Relaxed surfaces of CaMo2N4Li2 (R-3m)

Miller indices refer to the conventional cell with roughly a = 3.0 Å, c = 34.8 Å. A slab's termination, or an adsorbate's site, needn't be the most stable one. Unless it was free, the lattice is the bulk crystal's, which may come from another functional.

A (0001) slab (1 Ca, 2 Li, 2 Mo and 4 N atoms), relaxed in r2SCAN:
9
Lattice="2.9888 0 0 -1.4944 2.5884 0 0 0 24.9462" pbc="T T F"
Li 0 0 7.45
N 1.494 0.863 8.353
Mo 0 1.726 9.62
N 1.494 0.863 10.871
Ca 0 0 12.473
N 0 1.726 14.075
Mo 1.494 0.863 15.326
N 0 1.726 16.593
Li 0 0 17.496

A (10-11) slab (4 Ca, 8 Li, 8 Mo and 16 N atoms), relaxed in r2SCAN:
36
Lattice="2.9888 0 0 -1.4944 11.4425 0 0 0 25.7745" pbc="T T F"
Mo 1.494 8.42 7.729
N 0 9.742 8.252
Li 0 4.802 8.507
N 0 7.238 8.526
Ca 0 0.074 8.779
Li 1.494 6.383 9.456
N 1.494 4.217 9.6
N 1.494 1.623 9.743
Mo 0 8.673 10.145
Mo 0 2.952 10.471
N 1.494 9.979 10.83
N 1.494 7.48 11.095
Li 1.494 5.111 11.262
Ca 1.494 0.188 11.559
Li 0 6.708 11.989
N 0 4.343 12.139
N 0 1.848 12.309
Mo 1.494 8.895 12.697
Mo 1.494 3.133 13.078
N 0 10.18 13.465
N 0 7.685 13.636
Li 0 5.32 13.786
Ca 0 0.397 14.216
Li 1.494 6.917 14.512
N 1.494 4.548 14.679
N 1.494 2.049 14.945
Mo 0 9.076 15.304
Mo 0 3.355 15.63
N 1.494 10.405 16.031
N 1.494 7.811 16.175
Li 1.494 5.645 16.318
Ca 1.494 0.512 16.996
N 0 4.79 17.248
Li 0 7.226 17.267
N 0 2.286 17.523
Mo 1.494 3.608 18.046

A (1 0 -1 10) slab (5 Ca, 10 Li, 10 Mo and 20 N atoms), relaxed in r2SCAN:
45
Lattice="2.9888 0 0 0 14.3048 0 0 0 25.1361" pbc="T T F"
Li 0 3.771 7.434
N 1.494 7.985 8.015
N 0 0.133 8.148
Ca 1.494 12.54 8.176
Mo 1.494 1.531 8.321
N 1.494 3.614 8.633
N 0 10.844 8.716
Li 0 7.279 8.946
Mo 1.494 9.422 9.009
Li 1.494 5.356 9.367
Mo 0 3.235 10.136
N 1.494 1.686 10.274
N 0 8.864 10.38
Ca 0 14.137 10.531
N 0 5.315 10.606
N 1.494 12.444 10.842
Mo 0 10.999 11.008
Li 0 7.057 11.41
Li 1.494 8.761 11.539
Mo 1.494 4.869 12.12
N 0 3.37 12.248
N 1.494 10.496 12.462
Ca 1.494 1.561 12.568
N 1.494 6.932 12.674
N 0 14.057 12.888
Mo 1.494 12.558 13.016
Li 1.494 8.666 13.597
Li 0 10.37 13.726
Mo 0 6.428 14.128
N 1.494 4.983 14.294
N 0 12.112 14.53
Ca 0 3.29 14.606
N 0 8.563 14.756
N 1.494 1.437 14.862
Mo 0 14.192 15
Li 1.494 12.071 15.77
Mo 1.494 8.005 16.127
Li 0 10.148 16.19
N 0 6.583 16.42
N 1.494 13.813 16.503
Mo 1.494 1.591 16.815
N 0 2.989 16.988
Ca 1.494 4.887 16.96
N 1.494 9.442 17.121
Li 0 13.657 17.702

A (10-17) slab (5 Ca, 10 Li, 10 Mo and 20 N atoms), relaxed in r2SCAN:
45
Lattice="2.9888 0 0 -1.4944 12.9098 0 0 0 26.3984" pbc="T T F"
N 0 7.082 7.404
Li 1.494 6.193 8.159
Ca 0 11.547 8.323
Li 0 4.066 8.408
N 0 0.512 8.613
Mo 0 8.319 8.627
N 1.494 9.771 8.567
Mo 1.494 1.868 9.006
N 1.494 3.929 9.616
N 1.494 7.546 9.892
Li 1.494 5.563 10.651
Mo 1.494 9.577 10.831
N 0 11.037 10.908
Ca 1.494 12.761 10.908
N 1.494 1.747 10.955
Li 0 7.256 11.035
Mo 0 3.304 11.065
N 0 5.258 11.932
N 0 8.842 12.175
Li 0 6.809 13.108
Mo 0 10.787 13.079
Ca 1.494 1.211 13.199
N 0 3.047 13.177
N 1.494 12.284 13.221
Mo 1.494 4.544 13.319
Li 1.494 8.523 13.29
N 1.494 6.49 14.223
N 1.494 10.074 14.466
Mo 1.494 12.028 15.333
N 1.494 0.675 15.443
Li 1.494 8.076 15.363
Ca 0 2.571 15.49
N 1.494 4.295 15.49
Mo 0 5.755 15.568
Li 0 9.769 15.747
N 0 7.786 16.506
N 0 11.402 16.782
Mo 1.494 0.554 17.392
N 0 1.909 17.785
N 0 5.561 17.831
Mo 1.494 7.012 17.771
Li 1.494 11.266 17.99
Ca 1.494 3.784 18.076
Li 0 9.138 18.24
N 1.494 8.249 18.994

A (01-15) slab (5 Ca, 10 Li, 10 Mo and 20 N atoms), relaxed in r2SCAN with the first 17 atoms held:
45
Lattice="2.9888 0 0 1.4944 12.1982 0 0 0 26.6605" pbc="T T F"
N 1.494 6.429 11.18
N 2.989 9.729 11.505
Li 2.989 0.981 11.887
Mo 1.494 4.65 12.352
N 2.989 12.103 12.403
Ca 2.989 7.621 12.553
N 2.989 3.14 12.703
Mo 1.494 10.592 12.754
Li 1.494 2.064 13.219
N 2.989 5.513 13.601
N 1.494 8.814 13.926
Li 1.494 0.065 14.308
Mo 2.989 3.735 14.773
N 1.494 11.188 14.824
Ca 1.494 6.706 14.974
N 1.494 2.224 15.124
Mo 2.989 9.677 15.175
Ca 2.989 9.707 7.466
N 1.494 1.543 7.599
Mo 1.494 6.496 7.642
Li 1.494 3.745 7.728
N 2.989 5.111 7.85
Mo 2.989 0.445 8.049
N 2.989 7.463 8.71
N 1.494 10.685 9.013
Li 1.494 2.05 9.523
Mo 2.989 5.55 9.934
N 2.989 0.84 10.026
Ca 1.494 8.576 10.072
N 1.494 4.061 10.253
Mo 2.989 11.484 10.349
Li 2.989 3.029 10.823
Li 2.989 1.114 15.625
N 1.494 4.595 16.056
N 2.989 7.846 16.323
Li 1.494 11.381 16.827
Mo 1.494 2.763 17.237
N 2.989 10.165 17.302
N 2.989 1.178 17.49
Mo 1.494 8.691 17.479
Ca 2.989 5.717 17.723
N 2.989 3.538 18.245
Li 1.494 0.287 18.309
N 1.494 7.437 18.86
Li 2.989 7.759 19.875

A (10-14) slab (5 Ca, 10 Li, 10 Mo and 20 N atoms), relaxed in r2SCAN with the first 18 atoms held:
45
Lattice="2.9888 0 0 0 11.9205 0 0 0 27.8616" pbc="T T F"
Mo 1.494 2.478 11.641
Li 0 4.751 11.855
Li 1.494 6.421 12.251
Mo 0 8.693 12.465
N 1.494 4.212 12.919
N 1.494 10.138 12.929
Ca 0 0 13.292
N 1.494 1.782 13.654
N 1.494 7.709 13.664
Mo 0 3.228 14.118
Li 1.494 5.5 14.332
Li 0 7.17 14.728
Mo 1.494 9.442 14.943
N 0 4.961 15.397
N 0 10.887 15.407
Ca 1.494 0.749 15.769
N 0 2.532 16.131
N 0 8.458 16.142
Mo 0 7.17 7.709
N 1.494 8.575 7.94
Ca 0 10.421 8.033
N 1.494 0.267 8.668
N 1.494 6.181 8.755
Li 1.494 3.91 9.103
Mo 0 1.545 9.334
Li 0 5.567 9.82
Mo 1.494 7.928 10.012
N 0 3.42 10.375
N 0 9.35 10.399
Ca 1.494 11.071 10.767
N 0 0.984 11.204
N 0 6.962 11.198
Mo 1.494 3.951 16.531
Li 0 6.298 16.758
Li 1.494 7.906 17.312
Mo 0 10.235 17.438
N 1.494 5.761 17.813
N 1.494 11.696 17.842
Ca 0 1.526 18.474
N 1.494 9.254 18.632
N 1.494 3.339 18.708
Mo 0 4.777 18.922
Li 1.494 6.862 19.638
Li 0 9.115 19.778
N 0 5.796 20.326
